Relaxed surfaces of Zr2TaGe2 (P4/mbm)

Miller indices refer to the conventional cell with roughly a = 6.9 Å, c = 3.7 Å. A slab's termination, or an adsorbate's site, needn't be the most stable one. Unless it was free, the lattice is the bulk crystal's, which may come from another functional.

A (211) slab (40 Ge, 20 Ta and 40 Zr atoms), relaxed in PBEsol:
100
Lattice="10.1851 0 0 -4.7121 14.7568 0 0 0 26.9203" pbc="T T F"
Ta 1.932 0.613 8.015
Ge 4.712 3.429 8.306
Ge -1.539 7.222 8.303
Ge -2.745 10.784 8.278
Ge 1.19 14.6 8.279
Zr 1.143 6.77 8.449
Zr 3.879 14.173 8.431
Ge -0.416 1.985 8.586
Zr 6.381 5.774 8.735
Ge 2.286 9.383 8.704
Zr -1.085 13.125 8.7
Zr 1.902 3.385 8.849
Zr 4.639 10.772 8.794
Ge -3.905 13.025 8.823
Ta -0.844 4.647 8.925
Ge 3.563 5.595 8.896
Ta 1.963 12.04 8.941
Zr 6.988 2.285 9.189
Zr -0.473 9.649 9.193
Ta 4.016 1.277 9.747
Ta 6.951 8.72 9.903
Zr 3.933 7.699 10.567
Zr 1.2 0.288 10.682
Ge 8.614 0.724 10.802
Ge 7.475 4.361 10.806
Ge 1.17 8.108 10.807
Ge 0.02 11.735 10.793
Ta 1.74 5.433 11.034
Zr -1.142 6.728 11.039
Ta 4.462 12.807 11.017
Zr 1.583 14.111 11.031
Zr 4.68 4.192 11.122
Zr -2.793 11.584 11.102
Ge 5.125 10.162 11.314
Ge 2.399 2.786 11.369
Ge 6.231 6.54 11.373
Ge -1.19 13.9 11.402
Zr -0.414 3.154 11.495
Zr 2.31 10.542 11.493
Ta 6.85 2.196 12.295
Ta -0.621 9.563 12.268
Zr 3.94 1.198 13.082
Ge 0.006 5.235 13.139
Zr 6.664 8.572 13.068
Ge 2.735 12.617 13.133
Ge 1.148 1.56 13.228
Ge 3.878 8.922 13.181
Zr 9.033 0.173 13.404
Zr 1.585 7.549 13.395
Zr 7.386 5.073 13.526
Ta 4.485 6.311 13.46
Zr -0.063 12.448 13.516
Ta -2.963 13.689 13.46
Ge 5.092 3.699 13.739
Ge -2.363 11.061 13.693
Ge 6.236 0.005 13.787
Ge -1.221 7.386 13.781
Zr 5.03 11.423 13.838
Zr 2.307 4.049 13.853
Ta 2.12 10.425 14.625
Ta -0.593 3.059 14.652
Zr 6.66 2.08 15.427
Zr -0.801 9.467 15.426
Ge 2.74 6.081 15.548
Ge 5.448 13.478 15.518
Ge 3.845 2.459 15.606
Ge 6.571 9.835 15.551
Zr 1.578 1.038 15.819
Zr 4.29 8.429 15.798
Zr -0.072 5.893 15.882
Ta 7.231 7.189 15.887
Zr 2.675 13.267 15.889
Ta -0.203 14.571 15.903
Ge 8.95 0.887 16.127
Ge 7.8 4.513 16.114
Ge 1.496 8.26 16.115
Ge 0.356 11.897 16.118
Zr -2.415 12.334 16.238
Zr 5.037 4.923 16.354
Ta 2.02 3.901 17.018
Ta 4.954 11.344 17.173
Zr -0.742 2.973 17.727
Zr 1.982 10.337 17.731
Ta 7.008 0.581 17.979
Ge 5.407 7.027 18.024
Ta -0.371 7.974 17.996
Zr 4.331 1.849 18.126
Zr 7.069 9.236 18.072
Ge -2.022 14.353 18.097
Ge 6.684 3.238 18.216
Zr 2.589 6.847 18.185
Zr 5.344 14.253 18.221
Ge -0.799 10.636 18.334
Zr 7.827 5.851 18.472
Zr 0.379 13.205 18.489
Ge 1.53 1.837 18.642
Ge 0.325 5.399 18.617
Ge 4.258 9.192 18.614
Ge 3.068 12.778 18.641
Ta -3.147 12.008 18.905

A (201) slab (20 Ge, 10 Ta and 20 Zr atoms), relaxed in PBEsol:
50
Lattice="6.9277 0 0 0 10.1851 0 0 0 26.4797" pbc="T T F"
Ge 4.461 4.762 7.405
Ge 5.931 9.855 7.405
Zr 4.628 1.944 7.875
Zr 5.763 7.036 7.875
Ta 6.882 4.414 8.49
Ta 3.509 9.506 8.49
Zr 1.199 1.222 8.586
Ge 2.517 3.563 8.635
Zr 2.265 6.315 8.586
Ge 0.947 8.656 8.635
Ge 6.029 2.399 10.056
Ge 4.362 7.491 10.056
Zr 4.603 4.662 10.332
Zr 5.788 9.755 10.332
Ta 3.454 1.715 10.625
Ta 0.01 6.807 10.625
Zr 1.234 3.942 11.101
Zr 2.23 9.035 11.101
Ge 0.91 1.161 11.367
Ge 2.554 6.254 11.367
Ge 4.361 0.013 12.568
Ge 6.031 5.105 12.568
Zr 5.745 2.297 12.854
Zr 4.647 7.389 12.854
Ta 3.464 4.485 13.24
Ta 0 9.578 13.24
Zr 2.281 1.581 13.626
Zr 1.183 6.673 13.626
Ge 0.897 3.865 13.912
Ge 2.567 8.958 13.912
Ge 4.374 2.717 15.113
Ge 6.018 7.809 15.113
Zr 5.693 5.028 15.379
Zr 4.698 10.12 15.379
Ta 6.918 2.163 15.855
Ta 3.474 7.256 15.855
Zr 2.325 4.308 16.147
Zr 1.139 9.4 16.147
Ge 2.566 1.479 16.424
Ge 0.898 6.571 16.424
Ge 5.981 0.315 17.845
Ge 4.411 5.407 17.845
Zr 4.662 2.655 17.894
Zr 5.729 7.748 17.894
Ta 0.045 4.557 17.989
Ta 3.418 9.649 17.989
Zr 1.164 1.934 18.605
Zr 2.299 7.026 18.605
Ge 2.467 4.208 19.075
Ge 0.997 9.3 19.075

A (310) slab (20 Ge, 10 Ta and 20 Zr atoms), relaxed in PBEsol:
50
Lattice="3.733 0 0 0 21.9074 0 0 0 24.8122" pbc="T T F"
Ge 1.867 19.526 7.552
Zr 0 13.152 7.697
Ge 1.867 1.689 7.84
Ge 1.867 7.012 7.851
Zr 0 9.028 7.868
Ta 1.867 15.346 8.147
Ta 1.867 4.322 8.234
Ge 1.867 10.981 8.325
Zr 0 21.371 8.371
Zr 0 17.781 8.468
Zr 0 6.188 9.727
Ge 1.867 13.215 9.71
Zr 0 2.626 9.869
Ta 1.867 8.765 10.114
Ge 1.867 0.535 10.184
Ge 1.867 17.001 10.251
Ta 1.867 19.697 10.257
Zr 0 11.317 10.532
Zr 0 14.911 10.64
Ge 1.867 4.314 10.805
Ge 1.867 6.624 11.84
Zr 0 21.56 11.943
Zr 0 17.919 12.161
Ge 1.867 10.444 12.263
Ta 1.867 2.191 12.406
Ta 1.867 13.144 12.406
Ge 1.867 15.845 12.55
Zr 0 8.37 12.651
Zr 0 4.729 12.869
Ge 1.867 19.665 12.972
Ge 1.867 0.067 14.007
Zr 0 11.378 14.173
Zr 0 14.972 14.28
Ge 1.867 3.846 14.629
Ta 1.867 6.592 14.555
Ge 1.867 9.288 14.561
Ta 1.867 17.524 14.699
Zr 0 1.755 14.943
Ge 1.867 13.074 15.102
Zr 0 20.101 15.085
Zr 0 8.508 16.344
Zr 0 4.918 16.441
Ge 1.867 15.308 16.487
Ta 1.867 0.06 16.578
Ta 1.867 10.942 16.665
Zr 0 17.261 16.944
Ge 1.867 2.693 16.972
Ge 1.867 19.277 16.961
Zr 0 13.137 17.115
Ge 1.867 6.763 17.261

A (311) slab (24 Ge, 12 Ta and 24 Zr atoms), relaxed in PBEsol:
60
Lattice="7.8695 0 0 2.557 12.0495 0 0 0 25.7551" pbc="T T F"
Ge 1.453 1.888 7.637
Zr 3.974 1.079 7.712
Zr 3.673 11.262 7.67
Ge 8.698 11.463 7.918
Ge 4.214 8.591 8.041
Ta 6.337 10.294 8.378
Ta 4.837 4.501 8.518
Ge 9.113 6.26 8.523
Zr 6.367 7.043 8.775
Zr 9.416 8.901 8.889
Zr 7.16 1.84 9.342
Ge 7.408 4.54 9.415
Zr 2.231 3.75 9.473
Ta 3.53 6.596 9.881
Ge 4.433 2.27 10.002
Ta 2.181 0.66 10.051
Ge 2.424 11.25 10.078
Ge 7.29 8.958 10.517
Zr 4.52 9.64 10.631
Zr 7.613 11.615 10.724
Zr 5.423 4.559 11.325
Zr 8.407 6.472 11.34
Ge 5.682 7.22 11.49
Ta 8.276 3.359 11.865
Ge 2.653 4.911 11.866
Ta 9.525 9.42 11.949
Ge 6.028 1.891 11.97
Ge 5.52 11.625 12.393
Zr 0.235 0.281 12.503
Zr 3.296 2.24 12.584
Zr 3.589 7.221 13.172
Zr 6.65 9.18 13.252
Ge 3.922 9.886 13.362
Ta 5.23 0.041 13.806
Ge 8.726 7.57 13.785
Ge 4.232 4.55 13.889
Ta 6.479 6.102 13.89
Ge 1.203 2.241 14.265
Zr 6.347 2.989 14.415
Zr 1.462 4.903 14.43
Zr 9.699 9.896 15.031
Zr 4.922 11.871 15.125
Ge 7.464 0.504 15.238
Ta 4.704 8.801 15.704
Ge 7.018 10.26 15.677
Ge 2.452 7.191 15.753
Ta 3.354 2.865 15.874
Ge 7.346 4.921 16.34
Zr 4.654 5.711 16.282
Zr 7.594 7.621 16.413
Zr 5.338 0.56 16.866
Zr 0.517 2.419 16.98
Ge 5.641 3.201 17.232
Ta 2.047 4.96 17.237
Ta 3.105 11.217 17.377
Ge 2.671 0.87 17.714
Ge 8.613 10.048 17.837
Zr 2.91 8.382 18.043
Ge 5.431 7.574 18.118
Zr 5.769 10.249 18.085

A (211) slab (20 Ge, 10 Ta and 20 Zr atoms), relaxed in PBEsol with the first 17 atoms held:
50
Lattice="7.8695 0 0 -3.5417 9.5495 0 0 0 26.1409" pbc="T T F"
Ta 3.442 5.655 11.489
Zr 5.383 3.272 12.268
Ge 6.008 0.52 12.42
Ge -0.583 7.735 12.37
Zr 4.551 8.395 12.635
Ta 0.393 2.011 12.681
Zr 0.563 5.176 12.727
Ge 2.648 3.502 12.941
Ge 5.697 5.836 12.991
Zr 3.272 0.75 13.093
Ta 1.672 7.916 13.873
Zr 3.613 5.534 14.652
Ge 1.188 0.447 14.754
Ge 4.237 2.782 14.804
Zr 6.322 1.107 15.019
Ta -1.378 4.273 15.065
Zr -1.208 7.438 15.111
Ge 3.026 3.215 7.516
Ge -1.901 5.596 7.522
Zr -2.431 8.268 7.673
Ge 2.605 8.424 7.933
Zr 4.05 0.62 8.029
Zr 0.238 3.958 7.951
Ge 1.396 1.387 8.132
Ta 0.23 7.202 8.169
Zr 3.312 5.742 8.415
Ta 5.153 3.476 9.118
Zr 7.15 1.011 9.801
Ge 1.18 5.484 10.005
Ge 4.185 7.829 10.034
Zr 2.319 2.925 10.343
Zr -1.584 6.143 10.262
Ta -1.368 9.283 10.257
Ge 4.424 1.27 10.555
Ge -0.425 3.574 10.591
Zr 1.505 8.051 10.718
Ge 0.907 5.752 15.331
Ge 3.911 8.088 15.353
Zr 1.476 3.016 15.463
Ta 3.373 0.708 16.403
Zr 1.794 7.801 16.964
Ta 4.851 6.422 17.23
Ge -0.551 2.661 17.311
Zr 4.645 3.435 17.318
Zr 0.503 0.048 17.445
Ge 2.501 5.098 17.562
Zr -0.337 5.315 17.694
Ge 5.623 0.787 17.838
Ge -0.86 7.988 17.858
Ta 2.031 2.429 18.128

A (111) slab (32 Ge, 16 Ta and 32 Zr atoms), relaxed in PBEsol:
80
Lattice="9.7973 0 0 0 12.3179 0 0 0 26.8767" pbc="T T F"
Ge 1.205 11.505 7.537
Ge 3.694 11.505 7.537
Zr 2.449 1.647 8.076
Zr 7.348 8.019 8.133
Ge 2.449 4.424 8.155
Ge 7.348 10.666 8.223
Zr 5.62 0.342 9.012
Zr 9.076 0.342 9.012
Zr 0.733 6.415 9.073
Zr 4.165 6.415 9.073
Ta 4.965 9.713 9.113
Ta 9.731 9.713 9.113
Ta 0.072 3.553 9.186
Ta 4.827 3.553 9.186
Ge 7.348 2.585 9.263
Ge 2.449 8.646 9.308
Zr 7.348 5.206 10
Zr 2.449 11.287 10.088
Ge 1.175 1.474 10.503
Ge 3.724 1.474 10.503
Ge 6.06 7.656 10.49
Ge 8.636 7.656 10.49
Zr 2.449 3.987 10.932
Zr 7.348 10.139 10.963
Ge 7.348 0.512 11.2
Ge 2.449 6.675 11.214
Zr 5.667 2.607 11.932
Zr 9.028 2.607 11.932
Ta -0.001 5.653 11.917
Ta 4.899 5.653 11.917
Zr 0.773 8.754 11.968
Zr 4.126 8.754 11.968
Ta 0.001 11.826 11.953
Ta 4.898 11.826 11.953
Ge 7.348 4.743 12.636
Ge 2.449 10.881 12.697
Zr 2.449 1.236 13.015
Zr 7.348 7.403 12.998
Ge 1.166 3.708 13.43
Ge 3.733 3.708 13.43
Ge 6.065 9.868 13.446
Ge 8.631 9.868 13.446
Zr 7.348 0.022 13.862
Zr 2.449 6.173 13.879
Ge 7.348 2.695 14.18
Ge 2.449 8.833 14.24
Ta 4.9 1.751 14.924
Ta 9.796 1.751 14.924
Zr 5.671 4.822 14.909
Zr 9.025 4.822 14.909
Zr 0.769 10.969 14.945
Zr 4.13 10.969 14.945
Ta 0.001 7.923 14.96
Ta 4.898 7.923 14.96
Ge 2.449 0.746 15.677
Ge 7.348 6.901 15.663
Zr 2.449 3.437 15.913
Zr 7.348 9.589 15.944
Ge 1.161 5.92 16.387
Ge 3.738 5.92 16.387
Ge 6.074 12.102 16.374
Ge 8.622 12.102 16.374
Zr 7.348 2.289 16.789
Zr 2.449 8.37 16.877
Ge 7.348 4.93 17.569
Ge 2.449 10.991 17.613
Ta 4.97 10.023 17.69
Ta 9.726 10.023 17.69
Ta 0.066 3.863 17.763
Ta 4.833 3.863 17.763
Zr 5.632 7.161 17.804
Zr 9.064 7.161 17.804
Zr 0.721 0.917 17.865
Zr 4.177 0.917 17.865
Ge 2.449 2.91 18.653
Zr 2.449 5.557 18.744
Ge 7.348 9.152 18.722
Zr 7.348 11.929 18.8
Ge 6.103 2.071 19.339
Ge 8.593 2.071 19.339

A (210) slab (32 Ge, 16 Ta and 32 Zr atoms), relaxed in PBEsol:
80
Lattice="3.733 0 0 0 30.9818 0 0 0 27.5119" pbc="T T F"
Zr 0 0.967 7.62
Ta 1.867 3.234 7.787
Zr 0 5.646 7.879
Zr 0 27.916 8.295
Zr 0 12.277 8.41
Ge 1.867 25.924 8.502
Ge 1.867 29.9 8.538
Ge 1.867 14.18 8.623
Ge 1.867 10.293 8.744
Ta 1.867 7.662 9.25
Ge 1.867 20.61 9.166
Ta 1.867 23.292 9.207
Ge 1.867 16.622 9.385
Ge 1.867 1.289 9.603
Ge 1.867 5.066 9.657
Zr 0 18.494 9.989
Zr 0 3.069 10.306
Zr 0 25.333 10.455
Zr 0 14.933 10.61
Ta 1.867 27.948 10.568
Zr 0 9.753 10.699
Ta 1.867 12.301 10.724
Zr 0 30.513 10.702
Zr 0 21.802 11.042
Zr 0 6.243 11.385
Ge 1.867 19.757 11.645
Ge 1.867 23.598 11.742
Ge 1.867 8.064 11.935
Ge 1.867 4.253 12.052
Ta 1.867 17.035 12.103
Ta 1.867 1.55 12.303
Ge 1.867 14.338 12.499
Ge 1.867 26.041 12.494
Ge 1.867 29.862 12.541
Ge 1.867 10.47 12.726
Zr 0 27.846 13.164
Zr 0 12.327 13.265
Zr 0 19.156 13.529
Ta 1.867 21.67 13.605
Zr 0 24.291 13.684
Zr 0 3.593 13.828
Ta 1.867 6.213 13.907
Zr 0 8.727 13.983
Zr 0 15.557 14.247
Zr 0 0.038 14.348
Ge 1.867 17.414 14.786
Ge 1.867 1.843 15.018
Ge 1.867 13.545 15.013
Ge 1.867 29.004 14.97
Ta 1.867 26.334 15.209
Ta 1.867 10.849 15.409
Ge 1.867 23.63 15.46
Ge 1.867 19.82 15.577
Ge 1.867 4.286 15.769
Ge 1.867 8.127 15.867
Zr 0 21.641 16.127
Zr 0 6.082 16.47
Ta 1.867 15.582 16.788
Zr 0 18.13 16.813
Zr 0 28.352 16.81
Zr 0 12.95 16.902
Ta 1.867 30.917 16.944
Zr 0 2.55 17.056
Zr 0 24.815 17.206
Zr 0 9.39 17.523
Ge 1.867 22.818 17.855
Ge 1.867 26.595 17.908
Ge 1.867 11.261 18.127
Ta 1.867 4.592 18.305
Ge 1.867 7.274 18.346
Ta 1.867 20.222 18.262
Ge 1.867 17.59 18.768
Ge 1.867 13.704 18.889
Ge 1.867 1.96 19.01
Ge 1.867 28.965 18.973
Zr 0 15.606 19.101
Zr 0 30.95 19.217
Zr 0 22.238 19.632
Ta 1.867 24.649 19.725
Zr 0 26.917 19.892

A (221) slab (24 Ge, 12 Ta and 24 Zr atoms), relaxed in PBEsol:
60
Lattice="9.7973 0 0 4.8986 8.9297 0 0 0 27.2872" pbc="T T F"
Ge 7.301 2.542 7.448
Zr 5.68 4.713 7.821
Zr 7.261 0.019 8.268
Ge 3.684 6.465 8.393
Ge 10.907 6.407 8.467
Ta 4.944 2.132 8.702
Ta 9.653 2.405 8.785
Zr 2.561 3.989 8.968
Ge 2.362 1.278 9.087
Ge 7.414 5.869 9.489
Zr 5.624 7.958 9.591
Zr 9.073 8.05 9.599
Zr 7.322 3.185 10.219
Ta 9.825 4.964 10.416
Ge 6.07 0.671 10.636
Ge 8.64 0.67 10.555
Ta 4.901 5.104 10.555
Zr 12.244 7.101 10.944
Zr 4.121 2.205 11.621
Zr 10.564 2.198 11.605
Ge 12.235 4.478 11.566
Ge 7.341 8.901 11.586
Zr 7.348 6.269 12.209
Ge 6.073 3.779 12.643
Ge 8.643 3.793 12.638
Ta 4.898 8.218 12.583
Ta 9.79 8.244 12.625
Zr 7.367 1.3 13.044
Zr 4.132 5.329 13.622
Ge 12.25 7.597 13.574
Ge 2.446 3.069 13.713
Zr 10.564 5.336 13.665
Zr 2.43 0.435 14.243
Ge 6.053 6.873 14.65
Ge 8.623 6.886 14.644
Ta 4.906 2.421 14.662
Ta 9.798 2.447 14.704
Zr 7.348 4.396 15.079
Ge 7.355 1.764 15.701
Ge 12.258 6.188 15.722
Zr 10.575 8.46 15.666
Zr 13.929 8.467 15.682
Zr 2.452 3.565 16.344
Ge 1.157 1.065 16.733
Ge 3.728 1.065 16.652
Ta 9.795 5.561 16.732
Ta 4.871 5.701 16.871
Zr 7.374 7.48 17.069
Zr 5.623 2.616 17.689
Zr 9.072 2.707 17.696
Ge 7.282 4.796 17.798
Ge 7.435 0.457 18.201
Zr 12.135 6.676 18.319
Ta 5.043 8.261 18.503
Ta 9.752 8.533 18.585
Ge 3.789 4.259 18.82
Ge 11.012 4.2 18.894
Zr 2.536 1.717 19.02
Zr 9.016 5.952 19.467
Ge 7.395 8.123 19.839
